Relaxed surfaces of Li2MgB4C4 (P21/m)

Miller indices refer to the conventional cell with roughly a = 7.5 Å, b = 5.5 Å, c = 4.7 Å, beta = 102.2°. A slab's termination, or an adsorbate's site, needn't be the most stable one. Unless it was free, the lattice is the bulk crystal's, which may come from another functional.

A (100) slab (16 B, 16 C, 8 Li and 4 Mg atoms), relaxed in r2SCAN+rVV10:
44
Lattice="4.7393 0 0 0 5.4706 0 0 0 28.8682" pbc="T T F"
Li 0.075 1.175 7.441
Li 2.42 2.744 7.441
C 3.235 1.292 8.838
C 0.848 2.653 8.825
B 1.667 1.271 8.882
B 4.005 2.687 8.851
B 1.601 4.045 8.882
C 3.182 4.026 8.859
B 3.988 5.363 8.884
C 0.829 5.399 8.957
Mg 0.093 1.331 10.599
Mg 2.823 4.173 10.969
C 2.084 0.072 12.686
B 3.67 0.084 12.698
B 1.317 1.446 12.688
C 4.471 1.444 12.747
C 2.086 2.816 12.693
B 3.671 2.802 12.699
B 1.267 4.179 12.685
C 4.439 4.179 12.699
Li 0.505 0.075 14.431
Li 0.509 2.811 14.437
Li 2.859 4.179 14.415
Li 2.894 1.444 14.453
C 1.282 4.18 16.121
B 2.082 0.067 16.17
C 3.667 0.081 16.175
C 1.314 1.443 16.169
B 4.486 1.444 16.183
B 2.083 2.82 16.17
C 3.669 2.808 16.182
B 4.436 4.181 16.18
Mg 2.93 1.438 17.899
Mg 0.92 4.066 18.269
C 0.185 2.664 19.911
C 2.571 1.291 20.01
B 4.152 1.31 19.986
B 1.765 2.627 19.984
C 2.518 4.028 20.03
B 4.086 4.006 19.986
C 0.165 5.388 20.043
B 1.748 5.422 20.018
Li 3.333 0.008 21.427
Li 0.939 3.91 21.427

A (100) slab (16 B, 16 C, 8 Li and 4 Mg atoms), relaxed in r2SCAN+rVV10:
44
Lattice="4.7393 0 0 0 5.4706 0 0 0 28.5194" pbc="T T F"
Mg 0.042 4.103 7.301
C 3.954 0.004 8.843
B 3.156 1.368 8.814
C 3.954 2.732 8.843
B 3.138 4.103 8.846
B 0.817 0.037 8.897
B 0.817 2.698 8.897
C 1.575 4.103 8.883
C 1.605 1.368 8.986
Li 2.384 0.01 10.606
Li 0.028 1.368 10.624
Li 2.384 2.726 10.606
Li 4.729 4.103 10.578
C 3.16 4.103 12.288
C 0.807 0.004 12.371
B 1.624 1.368 12.377
C 3.191 1.368 12.371
C 0.807 2.731 12.371
B 3.961 2.744 12.354
B 1.573 4.103 12.357
B 3.961 5.462 12.354
Mg 0.061 1.368 14.09
Mg 2.815 4.103 14.429
C 2.07 2.74 16.148
B 1.253 4.103 16.142
C 4.424 4.103 16.149
C 2.07 5.466 16.148
B 3.654 0.009 16.166
B 1.303 1.368 16.162
C 4.456 1.368 16.232
B 3.654 2.726 16.166
Li 2.887 1.368 17.941
Li 0.493 2.745 17.913
Li 2.849 4.103 17.896
Li 0.493 5.461 17.913
C 1.272 4.103 19.534
C 1.301 1.368 19.636
B 2.06 2.772 19.622
B 2.06 5.433 19.622
B 4.478 1.368 19.674
C 3.662 2.739 19.677
B 4.46 4.103 19.705
C 3.662 5.467 19.677
Mg 2.835 1.368 21.218

A (100) slab (24 B, 24 C, 12 Li and 6 Mg atoms), relaxed in r2SCAN+rVV10 with the first 26 atoms held:
66
Lattice="4.7393 0 0 0 5.4706 0 0 0 36.1749" pbc="T T F"
Li 2.856 4.103 14.434
Li 0.507 0 14.45
Li 2.897 1.368 14.467
Li 0.507 2.735 14.45
C 1.281 4.103 16.121
C 3.668 0.004 16.196
C 1.313 1.368 16.192
B 4.485 1.368 16.203
B 2.083 2.744 16.183
C 3.668 2.731 16.196
B 4.435 4.103 16.193
B 2.083 5.462 16.183
Mg 2.924 1.368 17.913
Mg 0.966 4.103 18.262
B 1.807 0.009 19.992
B 4.194 1.368 19.982
C 0.223 2.74 19.979
B 1.807 2.727 19.992
C 2.577 4.103 19.983
B 4.144 4.103 19.972
C 0.223 5.466 19.979
C 2.609 1.368 20.054
Li 3.383 0 21.724
Li 1.034 1.368 21.741
Li 3.383 2.735 21.724
Li 0.993 4.103 21.708
Li 2.89 1.242 7.6
Li 0.521 2.864 7.599
C 1.298 1.36 8.935
C 3.668 2.745 8.934
B 4.459 1.378 9.012
B 2.09 2.728 9.012
B 4.461 4.119 9.064
B 2.092 5.457 9.064
C 3.667 0.006 9.157
C 1.298 4.1 9.157
Mg 0.498 0.225 10.869
Mg 2.868 3.879 10.869
B 3.654 0.009 12.699
B 1.307 1.389 12.723
B 3.675 2.71 12.72
B 1.283 4.091 12.696
C 4.442 4.103 12.666
C 2.073 5.467 12.666
C 4.469 1.359 12.764
C 2.098 2.74 12.762
C 1.792 0.005 23.413
C 4.161 4.095 23.411
B 2.607 1.355 23.479
C 4.188 1.368 23.509
B 0.236 2.744 23.476
C 1.817 2.731 23.509
B 2.584 4.124 23.452
B 0.215 5.445 23.455
Mg 1.022 1.144 25.306
Mg 3.392 2.961 25.305
C 2.592 1.364 27.018
C 0.223 2.741 27.018
B 4.168 1.384 27.111
B 1.799 2.722 27.111
C 0.222 0.01 27.241
C 2.592 4.096 27.24
B 4.17 4.113 27.163
B 1.801 5.463 27.163
Li 3.369 0.128 28.575
Li 1 3.977 28.575
